Relaxed structures from a DFT study of CH3 adsorbed on Rh(111) precovered with 6.0 Cl per nm²

They can include metastable forms and reference structures, such as a clean host or a free molecule. Learned potentials proposed many of the starting structures, and made any amorphous part.

A slab (CCl6H3Rh64), relaxed in rev-vdW-DF2 with the first 32 atoms held:
74
Lattice="10.7803 0 0 -5.3901 9.336 0 0 0 22.5" pbc="T T F"
Rh 0 1.556 6
Rh 2.695 1.556 6
Rh 5.39 1.556 6
Rh 8.085 1.556 6
Rh -1.347 3.89 6
Rh 1.347 3.89 6
Rh 4.043 3.89 6
Rh 6.738 3.89 6
Rh -2.695 6.224 6
Rh 0 6.224 6
Rh 2.695 6.224 6
Rh 5.39 6.224 6
Rh -4.043 8.558 6
Rh -1.348 8.558 6
Rh 1.348 8.558 6
Rh 4.043 8.558 6
Rh 1.347 0.778 8.2
Rh 4.043 0.778 8.2
Rh 6.738 0.778 8.2
Rh 9.433 0.778 8.2
Rh 0 3.112 8.2
Rh 2.695 3.112 8.2
Rh 5.39 3.112 8.2
Rh 8.085 3.112 8.2
Rh -1.347 5.446 8.2
Rh 1.347 5.446 8.2
Rh 4.043 5.446 8.2
Rh 6.738 5.446 8.2
Rh -2.695 7.78 8.2
Rh 0 7.78 8.2
Rh 2.695 7.78 8.2
Rh 5.39 7.78 8.2
Rh -0.003 0.003 10.423
Rh 2.687 0.014 10.376
Rh 1.335 2.337 10.364
Rh 4.047 2.328 10.366
Rh 6.735 2.346 10.369
Rh 9.419 2.326 10.375
Rh -2.68 4.67 10.369
Rh 0.008 4.67 10.395
Rh 2.681 4.683 10.373
Rh 5.377 4.666 10.368
Rh -4.04 7.011 10.367
Rh -1.355 6.995 10.397
Rh 1.339 7.013 10.394
Rh 4.052 6.999 10.372
Rh -0.008 9.321 10.369
Rh 2.697 9.328 10.367
Rh 2.693 1.56 12.522
Rh 5.377 1.567 12.523
Rh 8.081 1.559 12.53
Rh 1.347 3.932 12.528
Rh 4.053 3.897 12.526
Rh 6.729 3.877 12.524
Rh -2.668 6.204 12.528
Rh 5.387 6.221 12.524
Rh 1.305 8.543 12.527
Rh -0.039 1.547 12.575
Rh -1.342 3.881 12.557
Rh -0.005 6.227 12.636
Rh 2.696 6.241 12.56
Rh 4.07 8.534 12.567
Rh -4.042 8.596 12.572
Rh -1.366 8.561 12.565
Cl 6.62 0.815 14.419
Cl 2.763 3.191 14.418
Cl 6.742 5.346 14.418
Cl -0.788 2.682 14.554
Cl 3.43 7.345 14.557
Cl -2.689 8.667 14.554
C -0.021 6.228 14.721
H 0.685 5.461 15.066
H -1.038 6 15.065
H 0.291 7.223 15.067

A slab (CCl6H3Rh64), relaxed in rev-vdW-DF2 with the first 32 atoms held:
74
Lattice="10.7803 0 0 -5.3901 9.336 0 0 0 22.5" pbc="T T F"
Rh 0 1.556 6
Rh 2.695 1.556 6
Rh 5.39 1.556 6
Rh 8.085 1.556 6
Rh -1.347 3.89 6
Rh 1.347 3.89 6
Rh 4.043 3.89 6
Rh 6.738 3.89 6
Rh -2.695 6.224 6
Rh 0 6.224 6
Rh 2.695 6.224 6
Rh 5.39 6.224 6
Rh -4.043 8.558 6
Rh -1.348 8.558 6
Rh 1.348 8.558 6
Rh 4.043 8.558 6
Rh 1.347 0.778 8.2
Rh 4.043 0.778 8.2
Rh 6.738 0.778 8.2
Rh 9.433 0.778 8.2
Rh 0 3.112 8.2
Rh 2.695 3.112 8.2
Rh 5.39 3.112 8.2
Rh 8.085 3.112 8.2
Rh -1.347 5.446 8.2
Rh 1.347 5.446 8.2
Rh 4.043 5.446 8.2
Rh 6.738 5.446 8.2
Rh -2.695 7.78 8.2
Rh 0 7.78 8.2
Rh 2.695 7.78 8.2
Rh 5.39 7.78 8.2
Rh -0.002 0.005 10.362
Rh 5.376 0.011 10.405
Rh 4.032 2.322 10.373
Rh 6.742 2.334 10.364
Rh 9.423 2.333 10.416
Rh 1.331 2.353 10.374
Rh -0.017 4.664 10.371
Rh 2.695 4.661 10.366
Rh 5.392 4.681 10.375
Rh 8.074 4.665 10.417
Rh -4.038 7.002 10.363
Rh -1.337 6.992 10.373
Rh 1.338 7.013 10.374
Rh 4.024 6.998 10.367
Rh -2.709 9.33 10.388
Rh 2.701 9.335 10.372
Rh 5.346 1.542 12.534
Rh 1.335 3.891 12.527
Rh 4.028 3.903 12.518
Rh 6.744 3.914 12.549
Rh -0.007 6.229 12.528
Rh 2.703 6.228 12.521
Rh 5.383 6.209 12.533
Rh -4.048 8.557 12.507
Rh 4.029 8.553 12.523
Rh 8.104 1.535 12.561
Rh 0.001 1.588 12.569
Rh 2.679 1.566 12.562
Rh -1.39 3.873 12.635
Rh -2.67 6.214 12.567
Rh -1.342 8.551 12.568
Rh 1.352 8.569 12.553
Cl 5.306 3.198 14.413
Cl 1.455 5.503 14.424
Cl 5.272 7.676 14.418
Cl 7.375 0.363 14.556
Cl 1.382 1.581 14.551
Cl -1.975 7.405 14.554
C -1.621 3.784 14.711
H -1.44 2.755 15.047
H 8.152 4.108 15.006
H -0.87 4.468 15.126

A slab (CCl6H3Rh64), relaxed in rev-vdW-DF2 with the first 32 atoms held:
74
Lattice="10.7803 0 0 -5.3901 9.336 0 0 0 22.5" pbc="T T F"
Rh 0 1.556 6
Rh 2.695 1.556 6
Rh 5.39 1.556 6
Rh 8.085 1.556 6
Rh -1.347 3.89 6
Rh 1.347 3.89 6
Rh 4.043 3.89 6
Rh 6.738 3.89 6
Rh -2.695 6.224 6
Rh 0 6.224 6
Rh 2.695 6.224 6
Rh 5.39 6.224 6
Rh -4.043 8.558 6
Rh -1.348 8.558 6
Rh 1.348 8.558 6
Rh 4.043 8.558 6
Rh 1.347 0.778 8.2
Rh 4.043 0.778 8.2
Rh 6.738 0.778 8.2
Rh 9.433 0.778 8.2
Rh 0 3.112 8.2
Rh 2.695 3.112 8.2
Rh 5.39 3.112 8.2
Rh 8.085 3.112 8.2
Rh -1.347 5.446 8.2
Rh 1.347 5.446 8.2
Rh 4.043 5.446 8.2
Rh 6.738 5.446 8.2
Rh -2.695 7.78 8.2
Rh 0 7.78 8.2
Rh 2.695 7.78 8.2
Rh 5.39 7.78 8.2
Rh 5.393 0.014 10.37
Rh 8.073 0.003 10.405
Rh -1.337 2.324 10.369
Rh 4.022 2.339 10.37
Rh 6.738 2.338 10.358
Rh 1.344 2.355 10.37
Rh -0.013 4.675 10.379
Rh 2.701 4.672 10.384
Rh 5.391 4.672 10.355
Rh 8.075 4.664 10.381
Rh -4.039 7.021 10.37
Rh -1.342 6.992 10.404
Rh 1.348 7.004 10.379
Rh 4.03 6.988 10.397
Rh -2.684 9.334 10.37
Rh 5.383 9.332 10.371
Rh -0.005 1.553 12.522
Rh 2.694 1.58 12.526
Rh 5.372 1.562 12.522
Rh -1.354 3.87 12.55
Rh 1.351 3.908 12.538
Rh 4.018 3.913 12.537
Rh 6.732 3.893 12.505
Rh 5.427 6.242 12.546
Rh -4.028 8.559 12.523
Rh -1.332 8.563 12.546
Rh 8.108 1.552 12.559
Rh -2.691 6.24 12.564
Rh -0.026 6.191 12.553
Rh 2.76 6.272 12.627
Rh 4.029 8.548 12.575
Rh 1.319 8.606 12.552
Cl 1.388 0.819 14.419
Cl 5.213 3.082 14.425
C 3.368 7.371 14.404
Cl 0.897 5.096 14.534
H 3.967 8.339 14.528
Cl 8.738 2.717 14.55
Cl 6.812 6.254 14.559
Cl -0.068 8.611 14.559
H 3.973 6.615 14.923
H 2.419 7.553 14.921

A slab (CCl6H3Rh64), relaxed in rev-vdW-DF2 with the first 32 atoms held:
74
Lattice="10.7803 0 0 -5.3901 9.336 0 0 0 22.5" pbc="T T F"
Rh 0 1.556 6
Rh 2.695 1.556 6
Rh 5.39 1.556 6
Rh 8.085 1.556 6
Rh -1.347 3.89 6
Rh 1.347 3.89 6
Rh 4.043 3.89 6
Rh 6.738 3.89 6
Rh -2.695 6.224 6
Rh 0 6.224 6
Rh 2.695 6.224 6
Rh 5.39 6.224 6
Rh -4.043 8.558 6
Rh -1.348 8.558 6
Rh 1.348 8.558 6
Rh 4.043 8.558 6
Rh 1.347 0.778 8.2
Rh 4.043 0.778 8.2
Rh 6.738 0.778 8.2
Rh 9.433 0.778 8.2
Rh 0 3.112 8.2
Rh 2.695 3.112 8.2
Rh 5.39 3.112 8.2
Rh 8.085 3.112 8.2
Rh -1.347 5.446 8.2
Rh 1.347 5.446 8.2
Rh 4.043 5.446 8.2
Rh 6.738 5.446 8.2
Rh -2.695 7.78 8.2
Rh 0 7.78 8.2
Rh 2.695 7.78 8.2
Rh 5.39 7.78 8.2
Rh 4.038 2.337 10.347
Rh 2.689 0.003 10.37
Rh 5.38 0.003 10.396
Rh 8.083 0.007 10.4
Rh 1.337 2.34 10.408
Rh 6.734 2.328 10.364
Rh 9.43 2.329 10.363
Rh -0.013 4.661 10.372
Rh 2.697 4.673 10.361
Rh 5.386 4.671 10.397
Rh 8.07 4.686 10.372
Rh -1.341 7 10.368
Rh 1.349 7.019 10.377
Rh 4.029 7.006 10.415
Rh 6.721 7.001 10.368
Rh -5.382 9.325 10.371
Rh 8.062 1.552 12.522
Rh -1.348 3.902 12.538
Rh 1.315 3.865 12.537
Rh 4.046 3.89 12.539
Rh 6.72 3.921 12.528
Rh -2.707 6.218 12.536
Rh -0.014 6.225 12.524
Rh 2.706 6.241 12.544
Rh -4.056 8.552 12.528
Rh -1.331 8.558 12.527
Rh 0.019 1.541 12.564
Rh 2.684 1.574 12.553
Rh 5.365 1.553 12.554
Rh 5.358 6.205 12.633
Rh 1.341 8.576 12.577
Rh 4.052 8.554 12.571
Cl 3.973 2.385 14.45
Cl 8.057 3.211 14.406
Cl 1.302 5.402 14.399
Cl -2.615 7.761 14.41
Cl 10.174 0.378 14.55
C 5.213 6.053 14.712
Cl 1.143 8.949 14.822
H 4.196 5.779 15.021
H 5.93 5.293 15.05
H 5.477 7.041 15.111
